Relaxed surfaces of Zr2HfC (R-3m)

Miller indices refer to the conventional cell with roughly a = 3.3 Å, c = 23.2 Å. A slab's termination, or an adsorbate's site, needn't be the most stable one. Unless it was free, the lattice is the bulk crystal's, which may come from another functional.

A (0001) slab (2 C, 2 Hf and 4 Zr atoms), relaxed in r2SCAN with the first 3 atoms held:
8
Lattice="3.2828 0 0 -1.6414 2.843 0 0 0 28.273" pbc="T T F"
C 1.641 0.948 11.486
Zr 0 0 12.801
Hf 0 1.895 15.472
Hf 0 0 7.59
Zr 0 1.895 10.139
Zr 1.641 0.948 18.132
C 0 0 19.493
Zr 0 1.895 20.704

A (10-14) slab (6 C, 6 Hf and 12 Zr atoms), relaxed in r2SCAN:
24
Lattice="3.2828 0 0 0 8.8277 0 0 0 28.4204" pbc="T T F"
Zr 0 7.94 7.634
C 1.641 0.68 7.773
Zr 0 2.19 8.102
Hf 1.641 5.308 8.1
Zr 1.641 0.3 10.107
C 0 1.948 10.334
Hf 0 6.409 10.397
Zr 1.641 3.528 10.603
Zr 0 1.601 12.618
C 1.641 3.209 12.907
Hf 1.641 7.674 12.979
Zr 0 4.778 13.233
Zr 1.641 2.829 15.188
Hf 0 8.761 15.441
C 0 4.398 15.514
Zr 1.641 6.006 15.803
Zr 0 4.079 17.818
Hf 1.641 1.198 18.024
C 1.641 5.659 18.087
Zr 0 7.307 18.313
Hf 0 2.299 20.32
Zr 1.641 5.416 20.319
C 0 6.927 20.648
Zr 1.641 8.495 20.787

A (1 0 -1 10) slab (7 C, 7 Hf and 14 Zr atoms), relaxed in r2SCAN:
28
Lattice="3.2828 0 0 0 12.384 0 0 0 26.7727" pbc="T T F"
Zr 0 3.224 7.553
C 1.641 1.733 7.847
Hf 0 8.558 8.138
Zr 0 0.203 8.338
Zr 1.641 5.593 9.31
C 0 4.016 9.61
Hf 1.641 10.303 9.914
Zr 1.641 2.389 10.121
Zr 0 7.78 11.133
C 1.641 6.191 11.485
Hf 0 0.094 11.587
Zr 0 4.598 11.893
Zr 1.641 9.944 13.041
Hf 1.641 2.175 13.386
C 0 8.367 13.386
Zr 1.641 6.791 13.732
Zr 0 12.137 14.88
Hf 0 4.257 15.185
C 1.641 10.544 15.287
Zr 0 8.955 15.64
Zr 1.641 1.962 16.651
Hf 1.641 6.432 16.859
C 0 0.335 17.163
Zr 1.641 11.141 17.462
Zr 0 4.148 18.435
Hf 0 8.177 18.635
C 1.641 2.618 18.926
Zr 0 1.127 19.22

A (10-17) slab (14 C, 14 Hf and 28 Zr atoms), relaxed in r2SCAN:
56
Lattice="3.2828 0 0 0 20.7425 0 0 0 30.2976" pbc="T T F"
Hf 0 0.813 7.982
Zr 0 7.534 8.541
C 0 16.494 8.519
Zr 1.641 18.051 8.51
C 1.641 6.005 8.562
Zr 1.641 14.919 8.74
Zr 0 4.421 8.781
Hf 0 12.342 9.786
Hf 1.641 1.986 10.052
Zr 0 19.892 10.629
C 0 7.9 10.71
Zr 1.641 9.476 10.687
C 1.641 18.294 10.712
Zr 1.641 6.234 10.925
Zr 0 16.627 10.88
Hf 1.641 14.015 11.776
Hf 0 3.826 12.019
Zr 0 11.357 12.812
Zr 1.641 0.948 12.874
C 1.641 9.738 12.928
C 0 20.097 12.934
Zr 1.641 18.462 13.032
Zr 0 8.097 13.063
Hf 0 15.827 14.025
Hf 1.641 5.529 14.123
C 1.641 1.179 15.149
Zr 0 2.808 15.059
C 0 11.55 15.149
Zr 1.641 13.151 15.074
Zr 1.641 9.949 15.223
Zr 0 20.292 15.238
Hf 1.641 17.571 16.175
Hf 0 7.273 16.273
Zr 0 15.003 17.234
Zr 1.641 4.638 17.266
Zr 1.641 1.409 17.423
C 0 3.003 17.363
C 1.641 13.362 17.369
Zr 0 11.743 17.486
Hf 0 19.274 18.279
Hf 1.641 9.085 18.521
Zr 0 6.473 19.418
Zr 1.641 16.866 19.373
C 1.641 4.806 19.585
Zr 1.641 13.624 19.611
C 0 15.2 19.587
Zr 0 3.207 19.668
Hf 1.641 0.371 20.246
Hf 0 10.758 20.512
Zr 0 18.679 21.517
Zr 1.641 8.181 21.557
C 1.641 17.095 21.736
Zr 1.641 5.049 21.788
C 0 6.606 21.778
Zr 0 15.566 21.757
Hf 0 1.545 22.316
